Relaxed crystal structures

BaO (P63/mmc), relaxed in r2SCAN+rVV10:
{"group": "P6_3/mmc", "cell": {"a": 4.519, "c": 5.552}, "sites": [["Ba", "2c", "1/3", "2/3", 0.25], ["O", "2d", "1/3", "2/3", 0.75]]}

Ba4O3Cl2 (P-62m), relaxed in r2SCAN+rVV10:
{"group": "P-62m", "cell": {"a": 7.461, "c": 4.383}, "sites": [["Ba", "1a", 0, 0, 0], ["Ba", "3g", 0.6054, 0, 0.5], ["O", "3g", 0.2511, 0, 0.5], ["Cl", "2c", "1/3", "2/3", 0]]}

Ba3In2O5Cl2 (I213), relaxed in r2SCAN+rVV10:
{"group": "I2_13", "cell": {"a": 10.322}, "sites": [["Ba", "12b", 0.4305, 0, 0.25], ["In", "8a", 0.1043, 0.1043, 0.1043], ["O", "12b", 0.187, 0, 0.25], ["O", "8a", 0.9905, 0.9905, 0.9905], ["Cl", "8a", 0.3102, 0.3102, 0.3102]]}
